Relaxed structures from a DFT study of a Si dangling bond (backed by two Si and one O) near the interface of La-doped HfO2/SiO2 on Si(001)

They can include metastable forms and reference structures, such as a clean host or a free molecule. Learned potentials proposed many of the starting structures, and made any amorphous part.

A periodic cell (H3Hf29La4O128Si122, charge -1), relaxed in r2SCAN:
286
Lattice="10.8885 0 0 0 10.8885 0 -0.2157 0.2866 38.3443" pbc="T T T"
Si 7.358 1.495 0.133
Si 6.424 6.6 0.325
Si 3.559 9.477 0.303
Si 1.645 7.014 0.447
Si 9.255 3.969 0.461
Si 4.298 4.346 0.516
Si 9.962 10.039 0.497
Si 0.698 0.961 0.612
Si 5.532 2.621 1.491
Si 5.319 8.323 1.524
Si 8.014 5.507 1.698
Si -0.008 8.205 1.65
Si 2.503 0.035 1.785
Si 8.252 0.086 1.785
Si 10.758 2.781 1.817
Si 2.772 5.524 1.848
Si 4.038 1.418 2.94
Si 6.725 4.055 3.033
Si 9.44 6.878 2.987
Si 6.729 9.598 2.957
Si 1.313 4.147 3.079
Si 4.077 6.981 3.104
Si 9.438 1.483 3.241
Si 1.252 9.531 3.172
Si 5.363 0.058 4.351
Si 2.695 2.768 4.384
Si 5.396 5.5 4.383
Si 10.8 5.522 4.388
Si 8.081 8.232 4.359
Si 10.808 0.054 4.498
Si 8.046 2.816 4.523
Si 2.662 8.23 4.498
Si 1.33 1.419 5.795
Si 6.679 1.407 5.797
Si 4.011 4.161 5.752
Si 9.459 4.182 5.801
Si 1.27 6.852 5.795
Si 6.763 6.85 5.759
Si 4.033 9.614 5.791
Si 9.416 9.575 5.784
Si 5.339 2.798 7.142
Si 10.822 2.794 7.129
Si 2.641 5.488 7.133
Si 5.384 8.217 7.121
Si 10.799 8.232 7.141
Si 8.066 10.934 7.136
Si 2.674 0.064 7.17
Si 8.108 5.526 7.17
Si 3.999 1.447 8.529
Si 9.435 1.421 8.477
Si 1.286 4.144 8.502
Si 6.724 4.144 8.505
Si 4.006 6.861 8.486
Si 9.459 6.89 8.526
Si 1.288 9.582 8.511
Si 6.724 9.582 8.505
Si 10.821 0.093 9.846
Si 5.386 0.084 9.855
Si 8.057 2.748 9.864
Si 2.616 2.785 9.877
Si 5.361 5.509 9.865
Si 10.831 5.521 9.855
Si 2.648 8.203 9.873
Si 8.078 8.234 9.873
Si 9.452 4.13 11.145
Si 3.988 4.133 11.214
Si 6.725 6.867 11.236
Si 4.03 9.603 11.179
Si 9.439 9.638 11.184
Si 1.264 1.444 11.267
Si 6.686 1.426 11.304
Si 1.306 6.832 11.273
Si 8.062 5.397 12.512
Si 10.797 8.276 12.51
Si 10.757 2.84 12.595
Si 2.683 5.441 12.648
Si 5.35 8.252 12.569
Si 2.692 10.951 12.551
Si 8.114 10.962 12.619
Si 5.27 2.8 12.658
Si 9.447 6.817 13.752
Si 4.114 6.802 13.931
Si 1.3 9.624 13.866
Si 9.403 1.514 14
Si 6.602 4.228 13.961
Si 6.744 9.588 13.96
Si 3.892 1.421 14.091
Si 1.285 4.063 14.057
Si 0.299 0.465 15.088
Si 0.209 5.855 15.118
Si 7.882 7.868 15.116
Si 2.503 8.017 15.102
Si 5.605 0.299 15.281
Si 7.722 2.651 15.291
Si 1.967 2.176 15.411
Si 5.513 5.685 15.529
O 1.33 6.963 15.566
O 6.773 6.851 15.724
O 6.685 1.446 15.756
O 8.855 8.365 16.356
H 10.794 10.865 16.429
O 3.151 8.581 16.509
O 10.438 5.446 16.556
O 8.21 3.41 16.673
O 5.027 10.488 16.654
O 2 2.356 17.092
Si 3.773 9.78 17.368
O 2.619 10.83 17.714
Si 8.884 8.315 17.948
Si 10.486 5.63 18.134
Si 8.118 3.966 18.177
Si 1.892 1.258 18.305
O 7.241 5.318 18.38
O 9.42 9.741 18.443
O 7.41 7.997 18.53
O 9.852 7.105 18.573
O 0.35 0.832 18.651
O 9.601 4.402 18.707
O 1.08 5.602 18.778
O 4.293 9.188 18.802
O 7.477 2.809 19.091
O 5.17 6.702 19.093
Si 6.792 6.638 19.191
Si 10.27 10.69 19.438
O 2.567 1.699 19.715
Si 4.249 7.852 19.74
O 5.679 0.992 19.882
O 2.772 7.233 20.016
O 3.167 4.661 20.14
Si 2.018 5.791 20.073
Si 6.518 2.299 20.27
O 0.269 9.584 20.284
O 9.309 0.587 20.439
O 5.552 3.586 20.677
O 7.249 6.681 20.748
O 2.813 9.918 20.891
O 5.053 8.465 21.035
Hf 4.706 10.592 21.036
O 0.571 3.12 21.255
Si 4.231 4.31 21.308
O 1.032 5.695 21.39
La 9.897 7.421 21.452
Si 1.355 9.811 21.508
Hf 2.109 1.969 21.642
O 7.399 2.112 21.626
O 9.467 5.008 21.603
O 8.42 9.18 21.637
Si 0.037 4.441 21.973
Hf 8.287 0.288 22.098
O 4.861 5.591 22.068
O 1.019 0.347 22.248
O 3.904 0.938 22.328
Hf 6.74 8.291 22.309
O 3.435 3.42 22.395
O 6.263 10.401 22.352
La 7.289 4.603 22.469
O 1.031 8.599 22.478
O 7.769 6.8 23.155
O 9.541 0.571 23.539
O 0.053 4.187 23.559
O 2.585 6.853 23.749
O 10.182 7.39 23.733
O 5.253 8.138 23.831
Hf 4.433 6.383 23.915
O 1.947 1.984 23.955
O 5.791 2.536 24.079
Hf 3.983 1.769 24.191
O 7.539 9.115 24.331
O 6.135 5.137 24.443
Hf 0.403 0.816 24.456
Hf 1.076 7.917 24.483
Hf 8.611 7.465 24.951
O 1.312 9.986 24.994
O 4.129 10.83 25.039
Hf 5.85 9.739 25.252
Hf 10.716 4.318 25.515
O 0.744 6.09 25.495
O 8.966 5.466 25.553
O 10.395 2.174 25.702
Hf 5.989 3.655 25.772
O 4.163 5.896 25.864
O 4.195 2.674 26.18
O 9.876 8.456 26.189
O 2.223 7.977 26.313
O 7.704 2.962 26.399
O 4.812 8.678 26.573
Hf 2.783 9.895 26.589
O 6.681 10.894 26.63
O 1.53 4.035 26.789
Hf 2.309 5.973 26.779
O 7.433 7.398 26.798
O 1.819 0.825 26.998
O 6.317 5.04 27.329
Hf 5.403 6.864 27.341
Hf 9.184 1.995 27.419
O 9.884 4.109 27.525
Hf 8.304 5.463 27.534
O 9.72 10.923 27.673
Hf 3.251 1.979 27.875
Hf 9.066 8.796 27.967
O 4.126 10.892 27.955
O 3.796 5.987 28.298
O 1.1 6.151 28.419
Hf 6.197 0.336 28.523
O 1.836 9.517 28.469
O 9.252 6.827 28.66
O -0.116 2.163 28.78
Hf 0.702 4.066 28.787
O 7.656 1.779 28.936
O 7.467 9.596 29.008
Hf 0.462 11.084 29.009
O 5.086 2.12 29.065
O 2.545 3.395 29.156
O 5.82 7.214 29.285
O 8.039 4.666 29.425
O 10.442 9.178 29.414
O 2.357 0.927 29.644
Hf 1.226 7.731 29.729
O 3.288 8.014 29.904
Hf 3.313 10.032 30.018
Hf 6.748 3.281 30.142
Hf 4.18 6.157 30.244
O 5.319 10.219 30.156
O 5.147 4.413 30.526
O -0.019 4.647 30.649
Hf 6.512 8.614 30.624
O 2.215 5.79 30.839
Hf 9.121 5.899 30.814
O 8.165 7.638 30.887
O -0.145 7.165 31.008
O -0.015 0.526 31.062
La 3.632 2.335 31.184
O 1.531 9.218 31.246
O 6.144 1.993 31.66
O 1.218 2.906 31.735
O 7.91 4.226 31.827
Si 1.382 4.679 31.793
O 5.194 7.399 31.755
La 9.839 9.035 31.913
O 3.416 10.851 31.91
Si 0.102 1.755 32.113
O 9.475 2.269 32.25
O 7.288 9.595 32.446
O 2.999 4.301 32.539
O 9.278 6.478 32.9
Si 8.546 3.336 33.033
O 0.725 5.252 33.146
Hf 2.338 9.653 33.095
Si 6.075 1.95 33.285
Si 4.7 7.41 33.317
O 3.165 7.889 33.363
O 0.573 1.277 33.619
O 4.866 3.021 33.633
O 5.809 0.446 33.816
Si 4.022 4.44 33.788
O 4.865 5.838 33.759
O 7.439 2.533 33.899
Si 10.187 5.575 33.85
O 0.33 9.689 33.873
Si 6.528 9.85 33.864
O 9.424 4.156 34.09
O 5.561 8.547 34.097
O 3.103 10.633 34.648
Si 0.078 11.068 34.742
O 9.458 0.539 35.219
O 3.279 4.447 35.192
O 7.449 9.876 35.208
O 10.506 6.168 35.312
Si 2.642 0.404 36.02
O 2.773 2.022 36.005
O 1.018 11.012 36.057
Si 8.29 10.826 36.217
Si 2.516 3.58 36.309
O 0.968 4.066 36.309
Si 0.105 5.407 36.651
O 7.29 0.983 37
O 9.095 9.974 37.344
O 3.48 10.655 37.263
H 6.843 7.408 37.431
O 9.707 4.98 37.511
O 0.972 6.488 37.46
H 0.85 1.795 37.641
O 3.163 3.934 37.724
O 8.033 3.118 38.192
O 5.094 5.75 38.194
O 2.417 8.479 38.223

A periodic cell (H3Hf29La4O128Si122, charge -1), relaxed in r2SCAN:
286
Lattice="10.8885 0 0 0 10.8885 0 -0.2157 0.2866 38.3443" pbc="T T T"
Si 7.346 1.508 0.14
Si 6.419 6.61 0.323
Si 3.554 9.488 0.292
Si 9.247 3.977 0.46
Si 4.292 4.359 0.514
Si 1.64 7.026 0.451
Si 9.948 10.048 0.497
Si 0.686 0.972 0.607
Si 5.526 2.635 1.493
Si 5.315 8.336 1.517
Si 10.875 8.218 1.65
Si 8.01 5.518 1.696
Si 2.499 0.048 1.774
Si 8.245 0.099 1.788
Si 10.753 2.793 1.816
Si 2.769 5.537 1.849
Si 4.034 1.427 2.937
Si 6.724 4.067 3.032
Si 9.438 6.886 2.985
Si 6.725 9.607 2.956
Si 1.311 4.158 3.078
Si 4.077 6.995 3.101
Si 9.436 1.495 3.242
Si 1.252 9.544 3.167
Si 5.361 0.069 4.35
Si 2.697 2.781 4.383
Si 5.399 5.516 4.378
Si 10.8 5.533 4.388
Si 8.079 8.243 4.355
Si 10.809 0.065 4.497
Si 8.045 2.827 4.524
Si 2.661 8.242 4.496
Si 4.017 4.178 5.747
Si 1.332 1.43 5.792
Si 6.679 1.417 5.798
Si 9.462 4.192 5.803
Si 1.27 6.864 5.795
Si 6.765 6.862 5.761
Si 4.033 9.626 5.792
Si 9.415 9.584 5.781
Si 8.069 0.055 7.136
Si 5.343 2.815 7.139
Si 10.827 2.802 7.129
Si 2.648 5.502 7.128
Si 5.387 8.229 7.121
Si 10.798 8.245 7.142
Si 2.675 0.078 7.17
Si 8.111 5.537 7.171
Si 9.442 1.427 8.479
Si 4.003 1.465 8.522
Si 1.299 4.153 8.494
Si 6.731 4.154 8.505
Si 4.01 6.874 8.485
Si 9.46 6.901 8.528
Si 1.288 9.595 8.511
Si 6.729 9.589 8.507
Si 5.39 0.108 9.833
Si -0.037 5.531 9.833
Si 10.823 0.1 9.854
Si 2.616 2.79 9.884
Si 8.074 2.763 9.856
Si 5.372 5.526 9.857
Si 2.655 8.225 9.862
Si 8.067 8.228 9.881
Si 9.498 4.131 11.123
Si 4.001 4.147 11.206
Si 4.026 9.648 11.156
Si 9.438 9.636 11.185
Si 1.264 1.449 11.281
Si 6.697 1.434 11.283
Si 1.314 6.845 11.251
Si 6.716 6.86 11.268
Si 8.095 5.404 12.494
Si 10.805 8.271 12.506
Si 2.695 10.961 12.547
Si 5.261 2.775 12.64
Si 10.764 2.844 12.595
Si 2.655 5.43 12.628
Si 5.354 8.277 12.557
Si 8.108 10.969 12.613
Si 9.462 6.811 13.762
Si 6.742 4.083 13.905
Si 3.974 6.926 13.874
Si 1.29 9.636 13.866
Si 9.415 1.5 14.004
Si 6.743 9.593 13.964
Si 3.893 1.421 14.104
Si 1.288 4.06 14.072
Si 6.006 6.142 14.562
Si 0.303 0.465 15.09
Si 0.207 5.847 15.134
Si 7.937 7.916 15.115
Si 2.418 8.052 15.162
Si 5.606 0.294 15.29
Si 1.969 2.17 15.415
Si 7.768 2.57 15.352
O 1.297 6.965 15.652
O 6.688 1.418 15.829
O 6.824 6.885 15.824
O 8.902 8.412 16.364
H 10.783 10.85 16.422
O 3.13 8.573 16.546
O 10.425 5.413 16.564
O 5.012 10.47 16.648
O 8.229 3.376 16.709
O 2.013 2.355 17.099
Si 3.767 9.779 17.387
O 2.616 10.827 17.739
Si 8.909 8.325 17.955
Si 10.502 5.63 18.137
Si 8.136 3.954 18.207
Si 1.892 1.262 18.317
O 7.22 5.285 18.374
O 7.434 7.973 18.512
O 9.411 9.749 18.489
O 9.884 7.113 18.568
O 0.346 0.842 18.657
O 9.608 4.42 18.736
O 1.1 5.593 18.776
O 4.309 9.185 18.809
O 7.517 2.798 19.135
O 5.181 6.701 19.077
Si 6.804 6.625 19.179
Si 10.287 10.696 19.464
O 2.569 1.698 19.726
Si 4.265 7.847 19.743
O 5.712 0.973 19.895
O 2.79 7.223 20.019
O 3.194 4.656 20.139
Si 2.037 5.78 20.076
Si 6.547 2.276 20.303
O 0.302 9.583 20.281
O 9.349 0.588 20.491
O 5.569 3.559 20.693
O 7.265 6.671 20.736
O 2.848 9.899 20.901
O 5.079 8.452 21.035
Hf 4.733 10.585 21.056
O 0.572 3.104 21.258
Si 4.248 4.293 21.314
O 1.046 5.676 21.389
La 9.917 7.415 21.451
Si 1.386 9.792 21.51
O 9.478 5.007 21.6
O 8.444 9.177 21.649
Hf 2.11 1.955 21.657
O 7.42 2.09 21.664
Si 0.043 4.427 21.973
Hf 8.329 0.275 22.149
O 4.892 5.57 22.071
O 1.054 0.317 22.266
O 3.923 0.943 22.329
Hf 6.762 8.282 22.309
O 3.437 3.417 22.399
O 6.283 10.389 22.378
La 7.31 4.596 22.476
O 1.063 8.555 22.451
O 7.792 6.796 23.153
O 9.595 0.553 23.583
O 0.04 4.174 23.56
O 2.611 6.808 23.72
O 10.196 7.401 23.742
O 5.273 8.125 23.83
O 1.954 1.988 23.948
Hf 4.462 6.366 23.914
O 5.793 2.552 24.081
Hf 3.991 1.769 24.196
O 7.558 9.113 24.337
Hf 0.456 0.805 24.526
O 6.167 5.147 24.453
Hf 1.115 7.877 24.456
Hf 8.627 7.467 24.958
O 1.335 9.927 24.961
O 4.145 10.819 25.014
Hf 5.856 9.734 25.241
Hf 10.713 4.301 25.516
O 0.76 6.062 25.481
O 8.976 5.468 25.559
O 10.381 2.168 25.726
Hf 5.986 3.667 25.777
O 4.171 5.871 25.86
O 4.199 2.686 26.174
O 9.857 8.456 26.223
O 2.24 7.946 26.304
O 7.7 2.981 26.413
O 4.813 8.678 26.565
Hf 2.775 9.883 26.562
O 6.66 10.906 26.627
O 1.868 0.866 26.779
O 1.529 4.007 26.795
Hf 2.313 5.948 26.779
O 7.428 7.393 26.811
O 6.31 5.041 27.346
Hf 5.394 6.864 27.343
Hf 9.169 1.987 27.428
O 9.88 4.101 27.53
Hf 8.296 5.452 27.531
O 9.691 10.913 27.71
Hf 3.196 1.985 27.825
O 4.077 10.895 27.946
Hf 9.022 8.787 27.982
O 3.791 5.968 28.292
O 1.085 6.141 28.409
O 1.746 9.555 28.425
Hf 6.158 0.346 28.515
O 9.238 6.812 28.677
O -0.138 2.147 28.794
Hf 0.679 4.063 28.795
O 7.623 1.777 28.938
O 5.05 2.129 29.047
O 7.422 9.603 29.007
O 2.52 3.392 29.149
Hf 0.373 11.064 29.114
O 5.785 7.229 29.286
O 8.03 4.65 29.422
O 10.367 9.166 29.465
O 2.284 0.927 29.588
Hf 1.166 7.738 29.704
O 3.228 8.021 29.833
Hf 3.262 10.04 29.977
Hf 6.707 3.289 30.126
O 5.269 10.223 30.142
Hf 4.14 6.172 30.237
O 5.112 4.431 30.518
O -0.048 4.646 30.647
Hf 6.475 8.63 30.62
O 2.183 5.797 30.839
Hf 9.089 5.897 30.805
O 8.116 7.626 30.888
O -0.167 7.153 31.015
O -0.077 0.53 31.129
La 3.594 2.349 31.151
O 1.503 9.245 31.203
O 6.115 2.006 31.646
O 1.188 2.908 31.732
O 5.129 7.436 31.74
O 7.866 4.265 31.832
Si 1.348 4.685 31.794
O 3.367 10.885 31.868
La 9.783 8.983 31.971
Si 0.062 1.783 32.152
O 9.449 2.328 32.272
O 7.256 9.598 32.447
O 2.955 4.306 32.537
O 9.26 6.531 32.916
Si 8.496 3.381 33.044
O 0.675 5.243 33.145
Hf 2.301 9.691 33.068
Si 6.039 1.965 33.271
Si 4.647 7.435 33.306
O 3.114 7.924 33.352
O 4.831 3.037 33.611
O 0.539 1.317 33.654
O 4.814 5.861 33.735
O 5.776 0.46 33.8
Si 3.986 4.453 33.777
O 7.396 2.554 33.894
Si 10.153 5.605 33.863
O 0.308 9.719 33.866
Si 6.491 9.864 33.864
O 9.348 4.212 34.114
O 5.517 8.565 34.09
O 3.07 10.66 34.623
Si 0.053 11.086 34.758
O 9.431 0.544 35.23
O 3.264 4.457 35.191
O 7.415 9.891 35.205
O 10.503 6.193 35.319
Si 2.625 0.413 36.012
O 2.754 2.031 36.004
O 1.002 11.013 36.064
Si 8.259 10.831 36.225
Si 2.503 3.59 36.311
O 0.956 4.078 36.308
Si 0.096 5.42 36.656
O 7.263 0.99 37.006
O 3.473 10.654 37.242
O 9.066 9.977 37.347
H 6.838 7.415 37.427
O 9.695 4.991 37.507
O 0.967 6.495 37.467
H 0.829 1.81 37.635
O 3.156 3.944 37.721
O 8.028 3.124 38.188
O 5.089 5.76 38.189
O 2.412 8.488 38.218

A periodic cell (H3Hf29La4O128Si122, net moment 1 μB), relaxed in r2SCAN:
286
Lattice="10.8885 0 0 0 10.8885 0 -0.2157 0.2866 38.3443" pbc="T T T"
Si 7.344 1.509 0.137
Si 6.424 6.613 0.318
Si 3.555 9.489 0.283
Si 1.64 7.023 0.448
Si 9.246 3.981 0.457
Si 4.292 4.36 0.504
Si 9.943 10.047 0.49
Si 0.683 0.971 0.597
Si 5.524 2.637 1.487
Si 5.317 8.337 1.512
Si 10.874 8.219 1.644
Si 8.008 5.518 1.697
Si 2.497 0.049 1.765
Si 8.246 0.102 1.787
Si 10.753 2.792 1.809
Si 2.771 5.536 1.847
Si 4.032 1.427 2.929
Si 6.72 4.067 3.03
Si 9.439 6.888 2.981
Si 6.727 9.608 2.951
Si 1.312 4.156 3.071
Si 4.08 6.994 3.096
Si 9.438 1.496 3.237
Si 1.252 9.545 3.158
Si 5.36 0.07 4.341
Si 2.695 2.778 4.376
Si 5.396 5.514 4.38
Si 10.801 5.532 4.38
Si 8.082 8.245 4.351
Si 10.812 0.067 4.489
Si 8.045 2.829 4.517
Si 2.662 8.243 4.487
Si 4.011 4.171 5.746
Si 1.333 1.43 5.787
Si 6.68 1.416 5.788
Si 9.462 4.193 5.794
Si 1.273 6.864 5.785
Si 6.767 6.863 5.752
Si 4.034 9.625 5.782
Si 9.42 9.586 5.775
Si 8.072 0.059 7.126
Si 5.343 2.808 7.135
Si 10.826 2.805 7.12
Si 2.643 5.5 7.125
Si 5.389 8.231 7.11
Si 10.805 8.245 7.132
Si 2.679 0.075 7.162
Si 8.114 5.538 7.162
Si 9.444 1.43 8.47
Si 4.004 1.456 8.521
Si 1.29 4.152 8.495
Si 6.731 4.155 8.494
Si 4.015 6.871 8.474
Si 9.467 6.901 8.518
Si 1.294 9.594 8.503
Si 6.731 9.593 8.495
Si 5.395 0.096 9.846
Si 10.831 0.105 9.841
Si -0.049 5.532 9.848
Si 2.619 2.791 9.872
Si 8.065 2.762 9.851
Si 5.368 5.518 9.854
Si 2.659 8.213 9.859
Si 8.09 8.25 9.862
Si 9.467 4.132 11.138
Si 3.998 4.139 11.202
Si 6.737 6.877 11.219
Si 4.035 9.617 11.169
Si 9.452 9.648 11.176
Si 6.7 1.437 11.29
Si 1.273 1.451 11.268
Si 1.318 6.844 11.257
Si 8.101 5.434 12.496
Si 5.39 8.288 12.55
Si 10.816 8.288 12.498
Si 5.258 2.785 12.646
Si 10.768 2.847 12.601
Si 2.669 5.423 12.632
Si 2.704 10.96 12.555
Si 8.131 10.981 12.607
Si 9.486 6.83 13.756
Si 6.7 4.146 13.911
Si 4.043 6.886 13.869
Si 1.298 9.642 13.865
Si 9.425 1.509 14.005
Si 6.767 9.62 13.957
Si 3.899 1.42 14.108
Si 1.291 4.061 14.075
Si 0.309 0.466 15.107
Si 0.222 5.852 15.142
Si 7.947 7.926 15.099
Si 2.475 8.056 15.129
Si 5.634 5.79 15.193
Si 5.615 0.301 15.297
Si 7.771 2.617 15.334
Si 1.977 2.175 15.435
O 6.8 6.88 15.649
O 1.343 6.965 15.58
O 6.696 1.446 15.774
O 8.882 8.38 16.366
H 10.792 10.853 16.437
O 3.174 8.584 16.509
O 10.456 5.443 16.573
O 8.225 3.41 16.691
O 5.046 10.474 16.654
O 2.018 2.36 17.104
Si 3.79 9.781 17.387
O 2.636 10.839 17.696
Si 8.9 8.323 17.968
Si 8.13 3.967 18.206
Si 10.508 5.637 18.158
Si 1.906 1.254 18.325
O 7.222 5.308 18.347
O 7.416 7.976 18.494
O 9.42 9.751 18.464
O 0.359 0.825 18.634
O 9.875 7.114 18.572
O 9.609 4.417 18.72
O 1.102 5.601 18.795
O 4.31 9.17 18.797
O 7.504 2.802 19.111
O 5.178 6.702 19.084
Si 6.801 6.63 19.191
Si 10.3 10.686 19.459
O 2.581 1.684 19.726
Si 4.266 7.851 19.761
O 5.721 0.972 19.895
O 2.792 7.223 20.034
O 3.205 4.66 20.148
Si 2.042 5.778 20.102
Si 6.555 2.277 20.303
O 0.322 9.573 20.26
O 9.365 0.584 20.479
O 5.579 3.557 20.695
O 7.28 6.674 20.732
O 2.871 9.884 20.89
O 5.1 8.46 21.034
Hf 4.749 10.595 21.078
O 0.578 3.099 21.246
Si 4.26 4.29 21.324
O 1.048 5.664 21.406
La 9.923 7.408 21.479
Si 1.405 9.78 21.497
O 9.477 4.998 21.573
O 8.458 9.183 21.643
Hf 2.112 1.953 21.669
O 7.444 2.092 21.651
Si 0.033 4.411 21.969
O 4.915 5.563 22.08
O 1.07 0.305 22.247
Hf 8.354 0.277 22.151
O 3.928 0.947 22.335
Hf 6.779 8.291 22.322
O 3.441 3.418 22.404
O 1.074 8.543 22.434
O 6.305 10.401 22.384
La 7.324 4.586 22.503
O 7.823 6.802 23.143
O 9.621 0.55 23.584
O -0.003 4.147 23.553
O 2.637 6.808 23.691
O 10.211 7.408 23.757
O 5.286 8.127 23.829
O 1.953 1.988 23.934
Hf 4.481 6.366 23.92
O 5.784 2.585 24.071
Hf 3.995 1.776 24.21
O 7.567 9.113 24.335
Hf 1.144 7.862 24.444
O 6.201 5.17 24.47
Hf 0.475 0.801 24.554
O 1.351 9.909 24.948
Hf 8.636 7.471 24.969
O 4.165 10.821 25.008
Hf 5.864 9.731 25.251
O 0.791 6.034 25.449
Hf 10.711 4.291 25.519
O 8.989 5.476 25.569
O 10.38 2.161 25.736
Hf 5.985 3.683 25.785
O 4.176 5.851 25.858
O 4.203 2.688 26.175
O 9.851 8.46 26.238
O 2.245 7.928 26.299
O 7.695 2.979 26.406
O 4.807 8.674 26.563
Hf 2.773 9.873 26.559
O 6.665 10.901 26.636
O 1.884 0.874 26.714
O 1.527 3.99 26.802
Hf 2.315 5.931 26.783
O 7.424 7.398 26.815
Hf 5.391 6.863 27.348
Hf 9.157 1.983 27.433
O 6.314 5.043 27.358
O 9.875 4.096 27.53
Hf 8.299 5.456 27.539
O 9.681 10.911 27.723
Hf 3.18 1.986 27.816
O 4.063 10.896 27.941
Hf 9.008 8.794 27.99
O 3.791 5.958 28.291
O 1.075 6.134 28.402
O 1.723 9.563 28.41
Hf 6.145 0.35 28.52
O 9.234 6.815 28.687
O -0.149 2.142 28.801
Hf 0.668 4.057 28.801
O 7.611 1.781 28.939
O 5.036 2.131 29.044
O 7.411 9.609 29.019
Hf 0.351 11.06 29.142
O 2.511 3.39 29.151
O 5.774 7.234 29.288
O 8.032 4.647 29.426
O 10.348 9.164 29.48
O 2.266 0.925 29.572
Hf 1.148 7.734 29.697
O 3.211 8.02 29.813
Hf 3.247 10.039 29.966
Hf 6.699 3.295 30.127
O 5.253 10.223 30.14
Hf 4.127 6.175 30.238
O 5.104 4.436 30.517
Hf 6.462 8.635 30.624
O -0.057 4.644 30.651
O 2.169 5.802 30.836
Hf 9.08 5.898 30.809
O 8.1 7.622 30.895
O -0.175 7.152 31.02
La 3.585 2.35 31.143
O -0.088 0.531 31.153
O 1.495 9.25 31.19
O 6.107 2.011 31.647
O 1.182 2.909 31.737
O 5.109 7.443 31.741
O 7.857 4.272 31.838
Si 1.339 4.689 31.794
O 3.352 10.891 31.859
La 9.766 8.976 31.981
Si 0.055 1.791 32.167
O 9.444 2.34 32.287
O 2.949 4.314 32.529
O 7.244 9.602 32.45
O 9.255 6.541 32.925
Si 8.485 3.389 33.053
O 0.666 5.239 33.149
Hf 2.288 9.697 33.057
Si 6.029 1.971 33.271
Si 4.631 7.442 33.307
O 3.098 7.931 33.353
O 4.821 3.043 33.613
O 0.535 1.329 33.672
O 4.8 5.869 33.741
O 5.765 0.466 33.804
Si 3.977 4.459 33.772
O 7.385 2.558 33.9
Si 10.146 5.609 33.866
O 0.3 9.726 33.868
Si 6.476 9.869 33.863
O 9.332 4.224 34.126
O 5.501 8.571 34.093
O 3.064 10.664 34.616
Si 0.049 11.089 34.763
O 9.428 0.545 35.244
O 3.245 4.458 35.184
O 7.401 9.894 35.208
O 10.506 6.195 35.323
Si 2.622 0.411 36.005
O 2.752 2.028 36.017
O 1 11.01 36.072
Si 8.25 10.83 36.222
Si 2.497 3.588 36.306
O 0.948 4.07 36.325
Si 0.095 5.419 36.654
O 7.258 0.99 37.013
O 3.474 10.649 37.237
H 6.848 7.418 37.426
O 9.05 9.973 37.353
O 9.691 5.003 37.515
O 0.97 6.489 37.472
H 0.826 1.814 37.629
O 3.159 3.947 37.716
O 8.024 3.127 38.196
O 5.093 5.763 38.193
O 2.415 8.484 38.226
